Relaxed crystal structures

BaNiO2 (Cmcm), relaxed in PBE+U:
{"group": "Cmcm", "cell": {"a": 5.812, "b": 9.217, "c": 4.832}, "sites": [["Ni", "4a", 0, 0, 0], ["Ba", "4c", 0, 0.3463, 0.25], ["O", "8g", 0.2205, 0.0814, 0.25]]}

Cs2NiO2(O2) (C2/c), relaxed in r2SCAN+U:
{"group": "C2/c", "cell": {"a": 6.272, "b": 19.805, "c": 5.134, "beta": 92.13}, "sites": [["Cs", "4e", 0, 0.1799, 0.25], ["Cs", "4e", 0, 0.4168, 0.25], ["Ni", "4a", 0, 0, 0], ["O", "8f", 0.1915, 0.0232, 0.27], ["O", "8f", 0.0033, 0.702, 0.3795]]}

Cs3NiO2(O2)2 (C2/c), relaxed in r2SCAN+U:
{"group": "C2/c", "cell": {"a": 6.164, "b": 29.735, "c": 5.115, "beta": 90.86}, "sites": [["Cs", "4e", 0, 0.1227, 0.25], ["Cs", "4e", 0, 0.4444, 0.25], ["Cs", "4e", 0, 0.2867, 0.25], ["Ni", "4a", 0, 0, 0], ["O", "8f", 0.1942, 0.0164, 0.2653], ["O", "8f", 0.0017, 0.6345, 0.3798], ["O", "8f", 0.0013, 0.7952, 0.3801]]}

Cs3NiO2(O2)2 (P1), relaxed in r2SCAN+U:
{"group": "P1", "cell": {"a": 5.115, "b": 9.977, "c": 10.013, "alpha": 115.05, "beta": 90.06, "gamma": 90.66}, "sites": [["Cs", "1a", 0, 0, 0], ["Cs", "1a", 0.0105, 0.4154, 0.4069], ["Cs", "1a", 0.3853, 0.6161, 0.7957], ["Cs", "1a", 0.518, 0.2236, 0.8241], ["Cs", "1a", 0.5328, 0.6026, 0.1906], ["Cs", "1a", 0.8162, 0.0223, 0.4034], ["Ni", "1a", 0.1164, 0.8206, 0.5971], ["Ni", "1a", 0.6157, 0.8181, 0.5995], ["O", "1a", 0.0455, 0.4862, 0.966], ["O", "1a", 0.3031, 0.8972, 0.2062], ["O", "1a", 0.3103, 0.2194, 0.5262], ["O", "1a", 0.3569, 0.9066, 0.7361], ["O", "1a", 0.3676, 0.2709, 0.1338], ["O", "1a", 0.3724, 0.6834, 0.5057], ["O", "1a", 0.483, 0.8758, 0.1034], ["O", "1a", 0.5006, 0.3157, 0.537], ["O", "1a", 0.6249, 0.2569, 0.1404], ["O", "1a", 0.8581, 0.9559, 0.69], ["O", "1a", 0.8732, 0.7294, 0.462], ["O", "1a", 0.874, 0.5333, 0.896]]}

Rb3NiO2(O2)2 (P1), relaxed in r2SCAN+U:
{"group": "P1", "cell": {"a": 5.026, "b": 9.355, "c": 9.354, "alpha": 113.63, "beta": 90.96, "gamma": 89.35}, "sites": [["Rb", "1a", 0, 0, 0], ["Rb", "1a", 0.0141, 0.4132, 0.406], ["Rb", "1a", 0.3675, 0.614, 0.801], ["Rb", "1a", 0.5, 0.2208, 0.8259], ["Rb", "1a", 0.5238, 0.5951, 0.1883], ["Rb", "1a", 0.781, 0.0244, 0.3961], ["Ni", "1a", 0.1048, 0.8196, 0.594], ["Ni", "1a", 0.6041, 0.8154, 0.598], ["O", "1a", 0.0383, 0.4827, 0.972], ["O", "1a", 0.2833, 0.8949, 0.2132], ["O", "1a", 0.2731, 0.2054, 0.5272], ["O", "1a", 0.3444, 0.905, 0.7448], ["O", "1a", 0.367, 0.2642, 0.14], ["O", "1a", 0.3643, 0.6702, 0.5036], ["O", "1a", 0.4621, 0.8694, 0.1015], ["O", "1a", 0.4576, 0.3148, 0.5527], ["O", "1a", 0.6297, 0.2493, 0.1496], ["O", "1a", 0.8416, 0.9646, 0.6883], ["O", "1a", 0.8609, 0.7265, 0.4488], ["O", "1a", 0.861, 0.5321, 0.894]]}

Cs3NiO2(O2)2 (P-1), relaxed in r2SCAN+U:
{"group": "P-1", "cell": {"a": 5.164, "b": 10.089, "c": 10.277, "alpha": 114.69, "beta": 96.9, "gamma": 103.83}, "sites": [["Cs", "2i", 0.0648, 0.5842, 0.8176], ["Cs", "2i", 0.2837, 0.1689, 0.7757], ["Cs", "2i", 0.3749, 0.2216, 0.4017], ["Ni", "1a", 0, 0, 0], ["Ni", "1d", 0.5, 0, 0], ["O", "2i", 0.1241, 0.4916, 0.5035], ["O", "2i", 0.1456, 0.8578, 0.4704], ["O", "2i", 0.1597, 0.9009, 0.8637], ["O", "2i", 0.228, 0.7842, 0.3503], ["O", "2i", 0.3501, 0.144, 0.0892], ["O", "2i", 0.3961, 0.4901, 0.0312]]}

Cs3NiO2(O2)2 (P-1), relaxed in r2SCAN+U:
{"group": "P-1", "cell": {"a": 5.364, "b": 9.318, "c": 10.522, "alpha": 113.59, "beta": 95.58, "gamma": 103.03}, "sites": [["Cs", "2i", 0.0501, 0.0753, 0.3046], ["Cs", "2i", 0.2751, 0.6571, 0.2686], ["Cs", "2i", 0.3933, 0.711, 0.9084], ["Ni", "2i", 0.2503, 0.4993, 0.5025], ["O", "2i", 0.0473, 0.59, 0.6263], ["O", "2i", 0.1212, 0.994, 0.0025], ["O", "2i", 0.1201, 0.3491, 0.9617], ["O", "2i", 0.2436, 0.3117, 0.8543], ["O", "2i", 0.4022, 0.9882, 0.5325], ["O", "2i", 0.4461, 0.4074, 0.3736]]}
